Relaxed structures from a DFT study of an adlayer of atomic F on Al-terminated Al3Ta(110)

They can include metastable forms and reference structures, such as a clean host or a free molecule. Learned potentials proposed many of the starting structures, and made any amorphous part.

A slab (Al66F28Ta18), relaxed in rev-vdW-DF2 with the first 48 atoms held:
112
Lattice="10.8783 0 0 -2.7196 12.8247 0 0 0 22.5" pbc="T T F"
Al 1.36 2.138 6
Al 4.079 2.138 6
Al 6.799 2.138 6
Al 9.518 2.138 6
Al -1.36 6.412 6
Al 1.36 6.412 6
Al 4.079 6.412 6
Al 6.799 6.412 6
Al -1.36 10.687 6
Al 1.36 10.687 6
Al 4.079 10.687 6
Al 6.799 10.687 6
Al 0 0 7.36
Ta 2.72 0 7.36
Al 5.439 0 7.36
Ta 8.159 0 7.36
Ta 0 4.275 7.36
Al 2.72 4.275 7.36
Ta 5.439 4.275 7.36
Al 8.159 4.275 7.36
Al 0 8.55 7.36
Ta 2.72 8.55 7.36
Al 5.439 8.55 7.36
Ta 8.159 8.55 7.36
Al 1.36 2.138 8.72
Al 4.079 2.138 8.72
Al 6.799 2.138 8.72
Al 9.518 2.138 8.72
Al -1.36 6.412 8.72
Al 1.36 6.412 8.72
Al 4.079 6.412 8.72
Al 6.799 6.412 8.72
Al -1.36 10.687 8.72
Al 1.36 10.687 8.72
Al 4.079 10.687 8.72
Al 6.799 10.687 8.72
Ta 0 0 10.079
Al 2.72 0 10.079
Ta 5.439 0 10.079
Al 8.159 0 10.079
Al 0 4.275 10.079
Ta 2.72 4.275 10.079
Al 5.439 4.275 10.079
Ta 8.159 4.275 10.079
Ta 0 8.55 10.079
Al 2.72 8.55 10.079
Ta 5.439 8.55 10.079
Al 8.159 8.55 10.079
Al -1.344 6.394 11.349
Al 6.676 6.421 11.305
Al 1.235 10.678 11.309
Al 4.09 10.704 11.368
Al 4.091 2.075 11.486
Al 9.529 2.109 11.532
Al 1.366 2.194 11.485
Al 6.824 2.174 11.539
Al 1.349 6.47 11.533
Al 6.783 10.629 11.54
Al 4.046 6.518 11.671
Al -1.399 10.574 11.695
Ta 5.478 4.278 12.614
Ta 0.017 12.807 12.606
Ta 8.135 0.01 12.701
Ta -0.033 4.288 12.684
Ta 8.122 8.252 12.741
Ta 2.685 8.824 12.731
Al 2.619 4.512 12.928
Al 8.02 4.908 12.885
Al 2.562 12.244 12.865
Al 8.072 12.576 12.945
Al -0.123 8.293 12.956
Al 5.314 8.776 12.954
F 1.03 0.757 14.041
F 3.823 3.594 13.987
F 0.842 9.464 14.04
F 6.442 0.088 14.09
F 9.152 4.146 14.089
F 6.27 7.619 14.068
F 2.666 5.622 14.55
F 5.593 9.85 14.532
F 0.126 7.263 14.555
F 8.104 11.483 14.589
Al 3.692 1.206 14.756
Al 9.112 1.298 14.845
Al 1.001 2.951 14.783
Al 6.378 3.025 14.786
Al 6.005 5.793 14.81
Al 0.56 11.278 14.792
Al 8.975 6.983 15.095
Al 3.185 7.404 15.105
Al 8.619 9.673 15.118
Al 3.558 10.089 15.072
Al 0.818 5.653 15.238
Al 6.267 11.439 15.261
F 5.152 1.891 15.528
F -0.425 2.222 15.607
F 2.419 2.202 15.572
F 7.786 2.261 15.62
F 7.439 6.309 15.816
F 4.665 6.551 15.753
F -0.764 10.502 15.754
F 2.017 10.74 15.777
F 6.017 4.282 16.023
F -0.872 5.79 16.014
F 4.576 11.29 16.012
F 0.648 12.75 16.002
F 1.144 4.196 16.219
F 9.287 0.092 16.264
F 1.812 6.861 16.253
F 9.054 8.299 16.33
F 3.651 8.775 16.309
F 7.246 10.23 16.276

A slab (Al66F28Ta18), relaxed in rev-vdW-DF2 with the first 48 atoms held:
112
Lattice="10.8783 0 0 -2.7196 12.8247 0 0 0 22.5" pbc="T T F"
Al 1.36 2.138 6
Al 4.079 2.138 6
Al 6.799 2.138 6
Al 9.518 2.138 6
Al -1.36 6.412 6
Al 1.36 6.412 6
Al 4.079 6.412 6
Al 6.799 6.412 6
Al -1.36 10.687 6
Al 1.36 10.687 6
Al 4.079 10.687 6
Al 6.799 10.687 6
Al 0 0 7.36
Ta 2.72 0 7.36
Al 5.439 0 7.36
Ta 8.159 0 7.36
Ta 0 4.275 7.36
Al 2.72 4.275 7.36
Ta 5.439 4.275 7.36
Al 8.159 4.275 7.36
Al 0 8.55 7.36
Ta 2.72 8.55 7.36
Al 5.439 8.55 7.36
Ta 8.159 8.55 7.36
Al 1.36 2.138 8.72
Al 4.079 2.138 8.72
Al 6.799 2.138 8.72
Al 9.518 2.138 8.72
Al -1.36 6.412 8.72
Al 1.36 6.412 8.72
Al 4.079 6.412 8.72
Al 6.799 6.412 8.72
Al -1.36 10.687 8.72
Al 1.36 10.687 8.72
Al 4.079 10.687 8.72
Al 6.799 10.687 8.72
Ta 0 0 10.079
Al 2.72 0 10.079
Ta 5.439 0 10.079
Al 8.159 0 10.079
Al 0 4.275 10.079
Ta 2.72 4.275 10.079
Al 5.439 4.275 10.079
Ta 8.159 4.275 10.079
Ta 0 8.55 10.079
Al 2.72 8.55 10.079
Ta 5.439 8.55 10.079
Al 8.159 8.55 10.079
Al 1.293 2.162 11.393
Al -1.335 6.363 11.393
Al 6.727 6.403 11.354
Al 1.281 10.679 11.376
Al 4.06 10.707 11.443
Al 9.454 2.14 11.495
Al 6.757 2.183 11.518
Al 4.07 6.513 11.477
Al -1.368 10.557 11.483
Al 4.045 2.113 11.618
Al 1.402 6.397 11.63
Al 6.793 10.631 11.623
Ta 5.408 4.329 12.613
Ta 8.097 0.012 12.701
Ta -0.067 4.29 12.716
Ta 8.225 8.33 12.684
Ta 2.767 8.682 12.675
Ta -0.099 12.761 12.717
Al 7.963 4.499 12.791
Al 2.482 12.615 12.808
Al 2.567 4.09 12.911
Al 7.95 12.809 12.878
Al -0.036 8.221 12.992
Al 5.398 8.712 12.973
F 0.921 1.193 13.944
F 0.997 9.475 13.934
F 3.633 5.13 14.013
F 6.491 7.545 13.982
F -1.86 11.74 14.011
F 6.322 0.193 14.134
F 9.107 4.104 14.118
F 2.826 2.925 14.539
F 5.638 9.604 14.747
Al 8.905 1.385 14.837
Al 6.022 2.972 14.808
Al 6.304 5.719 14.792
Al 3.401 7.101 14.753
F 0.213 7.413 14.807
Al -2.081 9.886 14.796
Al 0.869 11.226 14.827
Al 1 2.747 15.026
Al 6.079 11.497 15.033
Al 3.41 1.119 15.125
Al 0.717 5.48 15.106
Al 9.172 7.153 15.105
Al 3.7 9.801 15.07
F 7.51 2.242 15.567
F 10.231 2.288 15.629
F 4.906 6.492 15.582
F -0.562 10.492 15.621
F 4.861 1.952 15.784
F 2.189 6.256 15.804
F 7.673 6.315 15.754
F 2.176 10.487 15.777
F 7.555 10.767 15.802
F 6.109 4.319 16.037
F -0.824 5.807 16.038
F 4.53 11.174 15.964
F 1.921 1.558 16.128
F 9.015 0.135 16.164
F 3.615 8.436 16.195
F 8.968 8.52 16.221
F 0.946 12.524 16.191
F 1.086 4.067 16.261

A slab (Al66F28Ta18), relaxed in rev-vdW-DF2 with the first 48 atoms held:
112
Lattice="10.8783 0 0 -2.7196 12.8247 0 0 0 22.5" pbc="T T F"
Al 1.36 2.138 6
Al 4.079 2.138 6
Al 6.799 2.138 6
Al 9.518 2.138 6
Al -1.36 6.412 6
Al 1.36 6.412 6
Al 4.079 6.412 6
Al 6.799 6.412 6
Al -1.36 10.687 6
Al 1.36 10.687 6
Al 4.079 10.687 6
Al 6.799 10.687 6
Al 0 0 7.36
Ta 2.72 0 7.36
Al 5.439 0 7.36
Ta 8.159 0 7.36
Ta 0 4.275 7.36
Al 2.72 4.275 7.36
Ta 5.439 4.275 7.36
Al 8.159 4.275 7.36
Al 0 8.55 7.36
Ta 2.72 8.55 7.36
Al 5.439 8.55 7.36
Ta 8.159 8.55 7.36
Al 1.36 2.138 8.72
Al 4.079 2.138 8.72
Al 6.799 2.138 8.72
Al 9.518 2.138 8.72
Al -1.36 6.412 8.72
Al 1.36 6.412 8.72
Al 4.079 6.412 8.72
Al 6.799 6.412 8.72
Al -1.36 10.687 8.72
Al 1.36 10.687 8.72
Al 4.079 10.687 8.72
Al 6.799 10.687 8.72
Ta 0 0 10.079
Al 2.72 0 10.079
Ta 5.439 0 10.079
Al 8.159 0 10.079
Al 0 4.275 10.079
Ta 2.72 4.275 10.079
Al 5.439 4.275 10.079
Ta 8.159 4.275 10.079
Ta 0 8.55 10.079
Al 2.72 8.55 10.079
Ta 5.439 8.55 10.079
Al 8.159 8.55 10.079
Al 1.293 2.162 11.394
Al -1.337 6.362 11.395
Al 6.729 6.402 11.355
Al 1.281 10.68 11.375
Al 4.06 10.708 11.444
Al 9.454 2.141 11.494
Al 6.755 2.184 11.517
Al 4.07 6.514 11.477
Al -1.368 10.557 11.482
Al 4.045 2.114 11.619
Al 1.401 6.397 11.63
Al 6.793 10.632 11.624
Ta 5.407 4.33 12.613
Ta 8.097 0.014 12.701
Ta -0.067 4.289 12.717
Ta 8.224 8.333 12.683
Ta 2.767 8.683 12.675
Ta -0.099 12.762 12.716
Al 7.962 4.49 12.791
Al 2.482 12.616 12.81
Al 2.566 4.09 12.91
Al 7.951 12.812 12.879
Al -0.039 8.222 12.991
Al 5.397 8.717 12.974
F 0.918 1.197 13.946
F 0.996 9.475 13.932
F 3.632 5.13 14.012
F 6.491 7.548 13.981
F -1.857 11.744 14.006
F 6.323 0.205 14.132
F 9.107 4.105 14.12
F 2.825 2.925 14.542
Al 8.905 1.386 14.838
Al 6.02 2.977 14.81
Al 6.303 5.723 14.788
Al 3.399 7.102 14.753
F 0.213 7.414 14.81
F 5.637 9.604 14.755
Al -2.082 9.887 14.795
Al 0.87 11.228 14.825
Al 0.999 2.748 15.028
Al 6.077 11.498 15.03
Al 3.408 1.12 15.125
Al 0.717 5.481 15.106
Al 9.173 7.154 15.104
Al 3.698 9.802 15.069
F 7.51 2.247 15.564
F 10.231 2.288 15.632
F 4.905 6.494 15.58
F -0.562 10.495 15.617
F 4.86 1.952 15.782
F 2.189 6.256 15.805
F 7.673 6.317 15.75
F 2.173 10.483 15.777
F 7.557 10.774 15.798
F 6.106 4.322 16.036
F -0.825 5.806 16.037
F 4.521 11.182 15.956
F 1.921 1.558 16.129
F 9.011 0.135 16.164
F 3.614 8.437 16.195
F 8.965 8.524 16.218
F 0.949 12.525 16.19
F 1.086 4.067 16.264
